Relaxed point defects in ZnCdAs4 (P21/c)

Each is one defect in a periodic cell, named by the atoms that it adds and removes. Nearby atoms may have rearranged, and its site needn't be the most stable one. Unless it was free, the lattice is the bulk crystal's, which may come from another functional.

One Cd vacancy (As32Cd7Zn8, charge -2), loosely relaxed in r2SCAN:
47
Lattice="7.9075 0 8.031 1.7417 7.7897 -8.0624 -1.7417 7.7897 8.0624" pbc="T T T"
Zn 1.789 5.918 -4.892
As 1.759 9.76 -4.895
As 3.29 7.869 -4.631
As 3.984 8.21 -2.326
Cd 6.309 7.027 -1.852
As 0.855 1.858 -0.858
Zn 0.858 5.836 -0.882
As 0.812 9.694 -0.873
Zn 0.912 13.758 -0.881
As 2.327 7.81 -0.572
As 2.266 11.654 -0.553
As 2.291 3.843 -0.509
As 7.298 7.761 0.552
As 3.149 3.175 1.679
As 3.155 11.25 1.691
Cd 3.359 8.582 1.79
Cd 5.271 4.646 2.161
Cd 5.37 12.684 2.196
As 5.629 7.299 2.273
Zn 0.023 5.782 3.149
As -0.039 9.807 3.158
As 1.559 3.864 3.403
As 1.497 11.681 3.434
As 1.391 7.847 3.481
As 6.502 7.713 4.522
As 6.4 3.897 4.571
As 6.413 11.703 4.554
Zn 7.93 9.753 4.844
As 7.942 5.766 4.852
Cd 2.488 3.071 5.812
As 2.234 8.221 5.75
Cd 2.481 10.87 5.83
As 4.766 4.342 6.34
Cd 4.54 7.023 6.258
As 4.774 12.137 6.325
As 0.71 7.845 7.605
As 5.607 3.934 8.603
As 5.538 7.746 8.645
As 5.625 11.742 8.586
Zn 7.068 1.928 8.923
As 7.074 5.872 8.904
Zn 7.016 9.704 8.902
As 7.09 13.682 8.902
As 3.759 7.538 10.314
As 4.777 7.714 12.537
As 6.215 5.772 12.924
Zn 6.166 9.737 12.964

One Zn vacancy (As32Cd8Zn7, charge -2), relaxed in r2SCAN:
47
Lattice="7.9075 0 8.031 1.7417 7.7897 -8.0624 -1.7417 7.7897 8.0624" pbc="T T T"
Zn 1.754 5.821 -4.91
As 1.748 9.866 -4.898
As 3.143 7.876 -4.554
As 4.024 8.285 -2.311
Cd 6.31 7.022 -1.841
Zn 0.821 13.65 -1.005
As 0.832 1.896 -0.869
As 0.828 9.69 -0.877
Zn 0.759 5.871 -0.795
As 2.346 7.805 -0.593
As 2.274 11.648 -0.552
As 2.264 3.864 -0.528
As 7.305 7.773 0.561
As 3.149 3.415 1.714
As 3.166 11.201 1.685
Cd 3.225 8.495 1.883
Cd 5.409 4.697 2.197
Cd 5.443 12.471 2.207
As 5.619 7.349 2.281
As 0.012 9.776 3.173
As 1.437 4.057 3.333
As 1.53 11.676 3.432
As 1.278 7.706 3.555
As 6.521 7.725 4.523
As 6.415 3.906 4.588
As 6.415 11.739 4.629
As 7.955 5.774 4.883
Zn 7.912 9.788 4.851
Cd 2.431 3.178 5.666
As 2.277 8.264 5.722
Cd 2.477 10.899 5.851
Cd 4.542 6.993 6.248
As 4.751 4.325 6.322
As 4.748 12.144 6.363
As 0.613 7.799 7.458
As 5.68 3.984 8.564
As 5.609 7.707 8.612
As 5.657 11.739 8.591
Zn 7.045 1.949 8.926
Zn 7.047 9.693 8.928
As 7.11 13.701 8.882
As 7.139 5.881 9.126
Cd 1.628 8.542 9.841
As 3.918 7.333 10.343
As 4.835 7.665 12.595
As 6.324 5.733 12.753
Zn 6.184 9.744 12.922

One As vacancy (As31Cd8Zn8, charge +1), loosely relaxed in r2SCAN:
47
Lattice="7.9075 0 8.031 1.7417 7.7897 -8.0624 -1.7417 7.7897 8.0624" pbc="T T T"
As 1.775 9.866 -4.967
Zn 1.669 5.782 -4.915
As 3.061 7.821 -4.537
As 4.007 8.282 -2.34
Cd 6.267 7.006 -1.861
Zn 0.923 5.773 -0.852
As 0.865 9.726 -0.911
Zn 0.844 13.662 -0.906
As 0.885 2.055 -0.788
As 2.357 7.82 -0.619
As 2.276 11.679 -0.56
As 2.309 3.846 -0.161
As 7.256 7.768 0.529
As 3.137 11.227 1.699
Cd 3.3 8.548 1.789
Cd 5.366 12.564 2.2
Cd 5.708 4.728 2.284
As 5.622 7.359 2.3
As 1.652 3.809 3.113
Zn 0.062 5.685 3.156
As -0.018 9.774 3.169
As 1.462 11.672 3.44
As 1.392 7.812 3.541
As 6.522 7.73 4.549
As 6.384 11.701 4.552
As 6.383 3.875 4.674
Zn 7.895 9.777 4.841
As 7.926 5.747 4.9
Cd 2.432 3.158 5.673
As 2.256 8.298 5.771
Cd 2.372 10.966 5.946
Cd 4.518 7.03 6.239
As 4.705 4.374 6.347
As 4.74 12.141 6.3
As 0.553 7.849 7.443
As 5.661 11.71 8.503
As 5.591 3.985 8.585
As 5.579 7.781 8.602
Zn 6.95 1.94 8.879
As 7.085 5.903 8.9
Zn 7.071 9.709 8.887
As 7.06 13.698 8.88
Cd 1.525 8.198 9.863
As 3.953 7.422 10.364
As 4.81 7.719 12.619
As 6.217 5.743 12.904
Zn 6.189 9.762 12.953

One As vacancy (As31Cd8Zn8, charge -1), relaxed in r2SCAN:
47
Lattice="7.9075 0 8.031 1.7417 7.7897 -8.0624 -1.7417 7.7897 8.0624" pbc="T T T"
Zn 1.779 5.774 -4.886
As 2.677 7.983 -4.409
As 3.976 8.165 -2.34
Cd 6.368 7.06 -1.728
As 0.867 9.655 -0.951
Zn 0.854 5.878 -0.881
Zn 0.855 13.665 -0.898
As 0.843 1.943 -0.796
As 2.323 3.871 -0.563
As 2.276 11.645 -0.584
As 2.388 7.808 -0.518
As 7.462 7.924 0.678
As 3.023 3.477 1.743
As 3.167 11.238 1.666
Cd 3.417 8.582 1.848
Cd 5.369 4.692 2.201
As 5.707 7.339 2.286
Cd 5.452 12.471 2.294
As 0.984 3.671 3.093
Zn -0.003 5.875 3.096
As -0.018 9.783 3.148
As 1.526 11.65 3.418
As 1.418 7.848 3.52
As 6.577 7.692 4.536
As 6.352 3.859 4.594
Zn 8.56 9.275 4.618
As 6.6 11.574 4.575
As 7.926 5.684 4.861
Cd 2.284 3.053 5.556
As 2.267 8.255 5.775
Cd 2.56 10.907 5.814
Cd 4.531 6.927 6.212
As 4.68 4.249 6.313
As 4.866 12.133 6.261
As 0.604 7.82 7.519
As 5.625 11.776 8.549
As 5.631 3.988 8.6
As 5.408 7.845 8.595
As 6.993 6.026 8.862
Zn 7.011 9.743 8.862
As 7.11 13.698 8.92
Zn 7.414 2.321 9.314
Cd 1.358 8.589 10.027
As 3.774 7.355 10.388
As 4.765 7.719 12.595
As 6.227 5.784 12.897
Zn 6.162 9.748 12.953

One As vacancy (As31Cd8Zn8, charge -3), loosely relaxed in r2SCAN:
47
Lattice="7.9075 0 8.031 1.7417 7.7897 -8.0624 -1.7417 7.7897 8.0624" pbc="T T T"
Zn 1.656 5.801 -4.896
As 1.813 9.874 -4.872
As 3.101 7.827 -4.489
As 4.044 8.302 -2.272
Cd 6.327 7 -1.83
Zn 0.99 5.74 -0.905
As 0.816 9.726 -0.853
Zn 0.837 13.642 -0.87
As 0.87 2.029 -0.827
As 2.34 7.831 -0.586
As 2.282 11.665 -0.508
As 2.492 3.888 -0.348
As 7.293 7.82 0.523
Cd 4.334 4.713 1.724
As 3.164 11.198 1.716
Cd 3.428 8.507 1.804
Cd 5.429 12.512 2.19
As 5.635 7.161 2.254
Zn 0.2 5.691 3.231
As -0.049 9.812 3.188
As 1.796 3.841 3.348
As 1.497 11.684 3.421
As 1.42 7.878 3.525
As 6.288 3.929 4.473
As 6.484 7.732 4.543
As 6.456 11.715 4.563
As 7.871 5.742 4.887
Zn 7.954 9.757 4.86
Cd 2.424 3.216 5.79
As 2.313 8.317 5.757
Cd 2.408 11.017 5.837
Cd 4.557 6.963 6.243
As 4.797 12.115 6.311
As 4.796 4.297 6.37
As 0.559 7.849 7.412
As 5.705 3.97 8.623
As 5.64 7.749 8.578
As 5.485 11.773 8.639
As 7.201 5.89 8.935
Zn 6.994 9.81 8.912
As 7.025 13.686 8.891
Zn 7.111 1.934 8.955
Cd 1.54 8.085 9.837
As 3.996 7.386 10.339
As 4.832 7.752 12.636
As 6.272 5.775 12.915
Zn 6.132 9.877 13.007

One interstitial Cd atom (As32Cd9Zn8, charge +2), loosely relaxed in r2SCAN:
49
Lattice="7.9075 0 8.031 1.7417 7.7897 -8.0624 -1.7417 7.7897 8.0624" pbc="T T T"
Zn 1.701 5.809 -4.909
As 1.667 9.769 -4.897
As 3.113 7.844 -4.554
As 4.034 8.24 -2.328
Cd 6.3 6.996 -1.847
As 0.785 1.858 -0.878
Zn 0.807 5.851 -0.927
As 0.812 9.715 -0.854
Zn 0.822 13.652 -0.889
As 2.218 3.81 -0.613
As 2.345 7.824 -0.624
As 2.255 11.659 -0.582
As 7.281 7.749 0.531
Cd 2.694 6.119 1.65
As 3.099 3.445 1.679
As 3.114 11.42 1.677
Cd 3.492 8.876 1.786
Cd 5.505 4.634 2.222
Cd 5.468 12.51 2.2
As 5.626 7.339 2.272
As -0.015 9.833 3.143
Zn -0.086 5.781 3.191
As 1.44 3.836 3.488
As 1.37 7.839 3.525
As 1.493 11.694 3.464
As 6.475 7.734 4.529
As 6.401 3.879 4.603
As 6.374 11.681 4.59
As 7.895 5.782 4.84
Zn 7.889 9.758 4.889
As 2.289 8.233 5.752
Cd 2.518 10.861 5.826
Cd 2.523 3.075 5.866
As 4.769 4.347 6.342
Cd 4.557 6.999 6.255
As 4.749 12.138 6.331
As 0.595 7.8 7.444
As 5.64 11.715 8.55
As 5.642 3.924 8.566
As 5.579 7.774 8.606
Zn 7.017 1.903 8.914
As 7.085 5.885 8.908
Zn 7.044 9.714 8.918
As 7.066 13.676 8.902
Cd 1.587 8.37 9.841
As 3.937 7.352 10.333
As 4.759 7.74 12.581
As 6.145 5.77 12.945
Zn 6.186 9.738 12.92

One interstitial Cd atom (As32Cd9Zn8, charge -2), relaxed in r2SCAN:
49
Lattice="7.9075 0 8.031 1.7417 7.7897 -8.0624 -1.7417 7.7897 8.0624" pbc="T T T"
Zn 1.761 5.797 -4.874
As 1.681 9.765 -4.877
As 3.18 7.846 -4.704
As 3.985 8.099 -2.421
Cd 6.288 7.014 -1.81
Zn 0.834 5.824 -0.964
As 0.794 1.877 -0.928
As 2.291 3.807 -0.902
As 0.784 9.697 -0.932
Zn 0.844 13.613 -0.899
As 2.294 11.622 -0.783
As 2.341 7.836 -0.625
As 7.347 7.716 0.56
Cd 2.441 6.114 1.605
As 2.88 3.514 1.66
As 2.915 11.426 1.656
Cd 3.477 8.893 1.759
Cd 5.321 4.478 2.175
As 5.581 7.261 2.207
Cd 5.3 12.394 2.174
Zn 0.007 5.795 3.25
As -0.067 9.828 3.162
As 1.433 7.899 3.534
As 1.453 11.652 3.686
As 1.395 3.812 3.795
As 6.348 7.725 4.484
As 6.419 3.906 4.582
As 6.413 11.714 4.565
As 7.865 5.854 4.815
Zn 7.833 9.695 4.831
Cd 2.639 2.88 5.935
As 2.186 8.094 5.895
Cd 2.649 10.66 5.871
As 4.778 4.354 6.333
Cd 4.519 7.004 6.313
As 4.77 12.15 6.31
As 0.523 7.791 7.634
As 5.594 3.889 8.591
As 5.64 7.715 8.646
As 5.604 11.685 8.558
Zn 7.074 1.944 8.908
As 7.122 5.787 8.935
Zn 7.076 9.726 8.902
As 7.095 13.594 8.921
Cd 1.696 8.69 9.844
As 3.892 7.293 10.292
As 4.669 7.745 12.538
As 6.137 5.849 12.925
Zn 6.132 9.715 12.892

One interstitial Cd atom (As32Cd9Zn8, charge -4), loosely relaxed in r2SCAN:
49
Lattice="7.9075 0 8.031 1.7417 7.7897 -8.0624 -1.7417 7.7897 8.0624" pbc="T T T"
As 1.81 9.683 -4.85
Zn 1.653 5.748 -4.723
As 3.155 7.694 -4.348
As 4.031 8.146 -2.111
Cd 6.242 6.632 -1.737
As 2.282 3.935 -1.078
Zn 0.625 13.581 -1.071
As 0.741 2.023 -0.99
Zn 0.793 5.901 -0.985
As 0.71 9.829 -0.967
As 2.252 11.726 -0.848
As 2.221 7.928 -0.497
As 7.429 7.746 0.536
As 2.782 3.779 1.506
Cd 3.379 9.142 1.721
As 2.703 11.761 1.652
Cd 5.25 12.477 1.957
Cd 5.022 5.04 2.148
As 5.586 7.624 2.143
Zn 0.173 5.821 3.208
As 0.001 9.708 3.252
As 1.613 7.862 3.405
As 1.511 3.804 3.658
As 1.269 11.621 4.056
As 6.475 11.776 4.192
As 6.316 3.996 4.336
As 6.27 7.879 4.487
Zn 7.846 9.804 4.732
As 7.711 5.948 4.812
As 2.258 8.169 5.767
Cd 2.656 2.999 5.928
Cd 2.941 10.748 6.112
As 4.905 4.255 6.379
Cd 4.49 6.867 6.371
As 5.22 11.916 6.379
As 0.388 7.784 7.288
As 5.736 7.717 8.604
As 5.676 3.916 8.71
Cd 2.944 9.767 8.935
Zn 7.129 1.939 8.967
As 7.237 5.797 8.959
Zn 7.061 9.847 8.993
As 5.478 11.721 9.004
As 7.149 13.598 9.024
Cd 1.148 6.95 9.715
As 3.848 7.444 10.185
As 4.518 7.753 12.512
As 6.117 5.915 12.715
Zn 5.996 9.74 12.81

One interstitial Zn atom (As32Cd8Zn9, charge -2), loosely relaxed in r2SCAN:
49
Lattice="7.9075 0 8.031 1.7417 7.7897 -8.0624 -1.7417 7.7897 8.0624" pbc="T T T"
Zn 1.814 5.82 -4.876
As 1.727 9.821 -4.863
As 3.227 7.896 -4.699
As 3.994 8.092 -2.392
Cd 6.316 7.045 -1.788
As 2.339 3.846 -0.972
Zn 0.82 5.808 -0.954
As 0.837 1.924 -0.934
As 0.813 9.665 -0.905
Zn 0.886 13.655 -0.882
As 2.303 11.614 -0.702
As 2.352 7.776 -0.568
As 7.391 7.741 0.578
Zn 2.136 6.132 1.549
As 2.84 3.768 1.63
As 3.001 11.343 1.676
Cd 3.478 8.771 1.77
Cd 5.317 4.536 2.168
As 5.632 7.273 2.215
Cd 5.328 12.449 2.201
As -0.034 9.802 3.145
Zn 0.001 5.782 3.26
As 1.463 7.847 3.484
As 1.497 11.636 3.625
As 1.425 3.865 3.856
As 6.394 7.745 4.478
As 6.443 3.928 4.566
As 6.446 11.739 4.581
As 7.902 5.869 4.815
Zn 7.878 9.714 4.842
Cd 2.698 10.652 5.821
As 2.218 8.089 5.868
Cd 2.639 2.875 5.979
As 4.795 4.351 6.323
Cd 4.551 7.002 6.3
As 4.794 12.174 6.318
As 0.577 7.845 7.644
As 5.583 3.881 8.594
As 5.623 11.708 8.571
As 5.635 7.721 8.65
Zn 7.128 1.975 8.919
As 7.104 5.775 8.947
Zn 7.07 9.731 8.895
As 7.127 13.611 8.928
Cd 1.692 8.89 9.839
As 3.864 7.358 10.299
As 4.681 7.784 12.549
As 6.152 5.889 12.937
Zn 6.163 9.742 12.89

One interstitial Zn atom (As32Cd8Zn9, charge -1, atomic moments summing to 0.5 μB), relaxed in r2SCAN:
49
Lattice="7.9075 0 8.031 1.7417 7.7897 -8.0624 -1.7417 7.7897 8.0624" pbc="T T T"
Zn 1.794 5.818 -4.909
As 1.697 9.793 -4.907
As 3.204 7.884 -4.7
As 4.011 8.17 -2.434
Cd 6.297 7.044 -1.823
As 0.815 1.881 -0.888
Zn 0.817 5.827 -0.932
As 0.829 9.648 -0.877
Zn 0.895 13.636 -0.861
As 2.278 3.829 -0.782
As 2.395 7.776 -0.607
As 2.295 11.602 -0.612
As 7.339 7.74 0.559
Zn 2.087 6.098 1.523
As 2.996 3.679 1.671
As 3.082 11.264 1.696
Cd 3.441 8.661 1.785
Cd 5.432 4.589 2.197
Cd 5.359 12.481 2.219
As 5.648 7.283 2.254
As -0.026 9.795 3.141
Zn -0.03 5.799 3.21
As 1.448 7.844 3.526
As 1.507 11.645 3.531
As 1.421 3.858 3.668
As 6.457 7.751 4.502
As 6.45 3.919 4.596
As 6.441 11.731 4.593
As 7.933 5.844 4.828
Zn 7.911 9.748 4.87
Cd 2.61 10.759 5.827
Cd 2.58 2.976 5.909
As 2.219 8.17 5.872
As 4.77 4.384 6.3
Cd 4.544 7.043 6.268
As 4.781 12.176 6.317
As 0.59 7.824 7.633
As 5.644 11.708 8.55
As 5.554 3.901 8.564
As 5.59 7.74 8.642
Zn 7.036 1.958 8.896
As 7.061 5.809 8.919
Zn 7.06 9.705 8.9
As 7.103 13.641 8.907
Cd 1.697 8.791 9.854
As 3.881 7.355 10.34
As 4.735 7.77 12.577
Zn 6.198 9.75 12.912
As 6.184 5.852 12.954

One interstitial As atom (As33Cd8Zn8, charge +1), relaxed in r2SCAN:
49
Lattice="7.9075 0 8.031 1.7417 7.7897 -8.0624 -1.7417 7.7897 8.0624" pbc="T T T"
Zn 1.812 5.797 -4.872
As 1.752 9.785 -4.855
As 3.186 7.84 -4.545
As 4.045 8.213 -2.299
Cd 6.314 7.003 -1.775
As 1.896 3.716 -1.657
As 0.719 1.749 -0.897
As 0.808 9.728 -0.879
Zn 0.874 13.648 -0.876
Zn 0.846 5.968 -0.841
As 2.376 7.889 -0.566
As 2.297 11.635 -0.571
As 3.188 4.806 -0.022
As 7.349 7.739 0.591
As 3.157 11.201 1.655
Cd 3.423 8.572 1.824
As 3.224 3.439 1.967
Cd 5.397 12.45 2.197
Cd 5.53 4.623 2.349
As 5.678 7.281 2.299
Zn 0.008 5.815 3.204
As 0.009 9.747 3.186
As 1.562 11.617 3.448
As 1.447 7.809 3.496
As 1.49 3.882 3.585
As 6.488 7.758 4.536
As 6.44 11.696 4.579
As 6.516 3.887 4.672
As 7.973 5.839 4.877
Zn 7.919 9.765 4.873
As 2.302 8.157 5.749
Cd 2.798 10.718 5.665
Cd 2.559 3.047 5.894
Cd 4.595 6.954 6.265
As 4.827 4.307 6.361
As 4.848 12.147 6.366
As 0.641 7.79 7.483
As 5.648 3.91 8.611
As 5.612 7.732 8.615
As 5.68 11.694 8.615
As 7.111 5.837 8.949
Zn 7.09 9.686 8.947
As 7.124 13.644 8.941
Zn 7.053 1.939 8.99
Cd 1.624 8.572 9.828
As 3.893 7.291 10.274
As 4.694 7.686 12.529
As 6.187 5.797 12.937
Zn 6.126 9.61 12.89

One interstitial As atom (As33Cd8Zn8, charge +3), relaxed in r2SCAN:
49
Lattice="7.9075 0 8.031 1.7417 7.7897 -8.0624 -1.7417 7.7897 8.0624" pbc="T T T"
Zn 1.768 5.885 -4.931
As 1.821 10.004 -4.896
As 3.103 7.956 -4.541
As 4.002 8.326 -2.318
Cd 6.283 7.103 -1.923
Zn 0.873 5.881 -0.917
As 0.803 9.751 -0.881
Zn 0.859 13.662 -0.87
As 0.914 1.871 -0.711
As 2.314 3.863 -0.571
As 2.347 7.84 -0.605
As 2.27 11.679 -0.556
As 7.331 7.885 0.467
As 5.028 5.403 0.908
As 3.28 3.614 1.667
As 3.154 11.292 1.669
Cd 3.301 8.641 1.768
As 5.667 7.452 2.187
Cd 5.395 12.568 2.174
Cd 5.696 2.559 2.611
Zn 0.036 5.906 3.138
As -0.014 9.916 3.221
As 1.541 11.776 3.418
As 1.641 4.068 3.494
As 1.395 7.94 3.506
As 6.553 7.666 4.493
As 6.443 11.736 4.505
As 6.528 3.78 4.788
As 7.967 5.741 4.81
Zn 7.936 9.788 4.839
As 2.306 8.311 5.734
Cd 2.517 10.937 5.777
Cd 2.517 3.145 5.887
Cd 4.544 7.025 6.165
As 4.766 12.237 6.191
As 4.782 4.389 6.346
As 0.696 7.775 7.478
As 5.619 7.822 8.534
As 5.495 11.903 8.512
As 5.635 4.047 8.586
As 7.126 5.953 8.884
As 7.052 13.79 8.9
Zn 7.054 2.059 8.979
Zn 7.107 9.693 8.978
Cd 1.563 8.365 9.874
As 4.039 7.523 10.376
As 4.917 7.743 12.66
As 6.271 5.761 12.925
Zn 6.359 9.709 13.12

One interstitial As atom (As33Cd8Zn8, charge -1), relaxed in r2SCAN:
49
Lattice="7.9075 0 8.031 1.7417 7.7897 -8.0624 -1.7417 7.7897 8.0624" pbc="T T T"
Zn 1.732 5.855 -4.856
As 1.747 9.896 -4.91
As 3.154 7.9 -4.555
As 3.975 8.211 -2.279
Cd 6.243 6.995 -1.743
As 2.131 3.706 -1.082
As 0.705 1.757 -1.015
As 0.775 9.68 -0.905
Zn 0.795 13.627 -0.917
Zn 0.863 5.816 -0.804
As 2.295 7.806 -0.573
As 2.225 11.625 -0.577
As 7.363 7.809 0.569
As 3.62 3.3 0.776
As 3.061 11.236 1.665
Cd 3.344 8.58 1.781
As 2.744 5.016 2.205
Cd 5.332 12.45 2.204
As 5.677 7.422 2.259
Cd 5.412 4.782 2.393
As -0.066 9.808 3.143
Zn -0.145 5.865 3.274
As 1.485 11.673 3.444
As 1.352 7.856 3.469
As 1.32 4.006 3.876
As 6.489 7.805 4.514
As 6.461 3.938 4.648
As 6.353 11.74 4.606
Zn 7.915 9.828 4.826
As 7.925 5.866 4.918
As 2.237 8.145 5.719
Cd 2.607 10.739 5.669
Cd 2.546 3.016 5.999
Cd 4.566 7.009 6.227
As 4.78 4.352 6.363
As 4.723 12.134 6.382
As 0.55 7.755 7.43
As 5.613 3.931 8.612
As 5.536 7.746 8.626
As 5.609 11.764 8.651
Zn 7.106 1.976 8.896
Zn 7.005 9.741 8.89
As 7.102 13.675 8.935
As 7.067 5.865 8.966
Cd 1.519 8.659 9.771
As 3.77 7.31 10.26
As 4.528 7.785 12.512
Zn 6.068 9.676 12.822
As 6.016 5.901 12.941

One interstitial As atom (As33Cd8Zn8, charge -3), loosely relaxed in r2SCAN:
49
Lattice="7.9075 0 8.031 1.7417 7.7897 -8.0624 -1.7417 7.7897 8.0624" pbc="T T T"
Zn 1.747 5.811 -4.912
As 1.724 9.79 -4.935
As 3.173 7.842 -4.622
As 3.833 8.058 -2.233
Cd 6.184 6.967 -1.801
As 3.299 4.908 -0.929
Zn 0.977 5.738 -0.885
As 0.773 9.732 -0.899
Zn 0.745 13.496 -0.881
As 0.941 1.851 -0.746
As 2.303 11.621 -0.63
As 2.171 7.856 -0.369
As 2.99 2.884 0.42
As 7.327 7.678 0.546
As 3.082 11.283 1.671
Cd 3.481 8.668 1.795
As 2.625 4.673 1.939
Cd 5.253 4.549 2.227
Cd 5.412 12.415 2.206
As 5.656 7.262 2.263
As -0.076 9.738 3.091
Zn -0.045 5.792 3.203
As 1.406 7.81 3.282
As 1.464 11.609 3.443
As 1.325 3.856 3.901
As 6.47 7.705 4.51
As 6.487 11.675 4.543
As 6.473 3.865 4.589
Zn 7.936 9.691 4.814
As 7.946 5.792 4.878
As 2.11 8.045 5.657
Cd 2.556 10.639 5.674
Cd 2.621 2.823 5.983
Cd 4.47 7.018 6.197
As 4.751 12.082 6.213
As 4.773 4.334 6.281
As 0.471 7.595 7.478
As 5.563 3.815 8.54
As 5.455 11.63 8.542
As 5.654 7.605 8.56
Zn 6.953 9.7 8.843
Zn 7.046 1.861 8.877
As 7.146 5.652 8.892
As 7.014 13.516 8.92
Cd 1.649 8.178 9.757
As 4.007 7.284 10.333
As 4.695 7.778 12.633
As 6.146 5.845 12.933
Zn 6.282 9.733 13.016

One interstitial As atom (As33Cd8Zn8, charge +2, atomic moments summing to 0.6 μB), relaxed in r2SCAN:
49
Lattice="7.9075 0 8.031 1.7417 7.7897 -8.0624 -1.7417 7.7897 8.0624" pbc="T T T"
Zn 1.814 5.851 -4.925
As 1.683 9.84 -4.857
As 3.143 7.919 -4.536
As 4.006 8.311 -2.301
Cd 6.277 7.077 -1.891
Zn 0.868 5.861 -0.938
As 0.793 9.741 -0.889
Zn 0.954 13.707 -0.917
As 0.916 1.878 -0.753
As 2.323 7.833 -0.615
As 2.293 3.866 -0.522
As 2.273 11.662 -0.534
As 7.385 7.891 0.443
As 5.249 5.227 0.925
As 3.166 11.248 1.691
As 3.075 3.731 1.809
Cd 3.322 8.572 1.754
As 5.703 7.351 2.113
Cd 5.366 12.634 2.148
Cd 5.609 2.797 2.5
Zn -0.011 5.911 3.149
As 0.018 9.862 3.221
As 1.433 7.897 3.529
As 1.563 11.726 3.458
As 1.374 3.954 3.589
As 6.502 7.609 4.453
As 6.451 11.744 4.452
As 6.523 3.763 4.774
As 7.965 5.725 4.792
Zn 7.826 9.73 4.856
As 2.332 8.326 5.759
Cd 2.497 3.134 5.887
Cd 2.55 10.954 5.864
Cd 4.54 6.986 6.177
As 4.844 12.232 6.189
As 4.782 4.351 6.346
As 0.737 7.818 7.52
As 5.752 11.929 8.449
As 5.612 7.85 8.528
As 5.637 4.052 8.598
As 7.123 5.976 8.878
As 7.195 13.876 8.877
Zn 7.074 2.067 8.958
Zn 7.106 9.725 8.976
Cd 1.563 8.698 9.898
As 3.986 7.565 10.341
As 4.842 7.778 12.628
As 6.226 5.817 12.915
Zn 6.343 9.691 13.083

One interstitial As atom (As33Cd8Zn8, charge -2, atomic moments summing to 0.5 μB), loosely relaxed in r2SCAN:
49
Lattice="7.9075 0 8.031 1.7417 7.7897 -8.0624 -1.7417 7.7897 8.0624" pbc="T T T"
Zn 1.737 5.787 -4.883
As 1.727 9.785 -4.917
As 3.157 7.827 -4.58
As 3.927 8.118 -2.26
Cd 6.222 6.912 -1.784
As 3.273 4.894 -0.942
Zn 0.964 5.747 -0.913
As 0.768 9.744 -0.933
Zn 0.737 13.498 -0.905
As 0.925 1.863 -0.763
As 2.289 11.63 -0.63
As 2.206 7.869 -0.515
As 2.955 2.888 0.432
As 7.322 7.686 0.55
As 3.083 11.239 1.649
Cd 3.412 8.599 1.757
As 2.632 4.684 1.928
Cd 5.264 4.544 2.212
As 5.637 7.256 2.247
Cd 5.382 12.422 2.188
As -0.055 9.726 3.125
Zn -0.063 5.784 3.228
As 1.408 7.788 3.393
As 1.483 11.606 3.428
As 1.326 3.865 3.884
As 6.455 7.699 4.494
As 6.439 11.667 4.531
As 6.442 3.855 4.589
Zn 7.9 9.704 4.796
As 7.917 5.776 4.871
As 2.176 8.086 5.707
Cd 2.558 10.681 5.663
Cd 2.605 2.896 5.983
Cd 4.516 6.977 6.218
As 4.79 4.309 6.325
As 4.77 12.046 6.267
As 0.464 7.61 7.424
As 5.607 3.838 8.579
As 5.659 7.626 8.575
As 5.518 11.635 8.58
Zn 7.058 1.851 8.89
As 7.168 5.697 8.901
Zn 7.004 9.688 8.867
As 7.039 13.549 8.93
Cd 1.617 8.17 9.743
As 3.987 7.289 10.325
As 4.677 7.769 12.625
As 6.109 5.824 12.923
Zn 6.255 9.744 13.005

Cd in place of one As atom (As31Cd9Zn8, charge -1), relaxed in r2SCAN:
48
Lattice="7.9075 0 8.031 1.7417 7.7897 -8.0624 -1.7417 7.7897 8.0624" pbc="T T T"
Zn 1.7 5.816 -4.869
As 1.659 9.827 -4.848
As 3.077 7.865 -4.492
As 4.021 8.283 -2.278
Cd 6.294 7.031 -1.801
As 0.747 1.935 -0.901
As 2.188 3.881 -0.901
Zn 0.832 5.914 -0.905
As 0.829 9.719 -0.862
Zn 0.871 13.682 -0.897
As 2.346 7.837 -0.574
As 2.267 11.673 -0.536
As 7.328 7.829 0.535
Cd 3.002 4.081 1.501
As 3.128 11.236 1.691
Cd 3.385 8.567 1.793
Cd 5.463 4.679 2.19
As 5.656 7.337 2.246
Cd 5.393 12.49 2.199
Zn 0.023 5.796 3.238
As -0.017 9.81 3.193
As 1.515 11.692 3.44
As 1.418 7.859 3.519
As 1.461 3.854 3.563
As 6.426 7.809 4.517
As 6.434 3.963 4.593
As 6.406 11.748 4.597
As 7.878 5.895 4.875
Zn 7.869 9.787 4.905
As 2.302 8.277 5.752
Cd 2.548 10.908 5.78
Cd 2.477 3.141 5.866
Cd 4.553 6.996 6.246
As 4.784 4.347 6.346
As 4.793 12.165 6.371
As 0.569 7.875 7.422
As 5.651 3.977 8.597
As 5.591 7.786 8.606
As 5.717 11.771 8.602
As 7.117 5.911 8.943
Zn 7.08 9.735 8.935
As 7.123 13.751 8.906
Zn 7.066 1.981 8.952
Cd 1.508 8.175 9.853
As 3.922 7.359 10.319
As 4.716 7.784 12.58
As 6.171 5.848 12.935
Zn 6.135 9.78 12.926
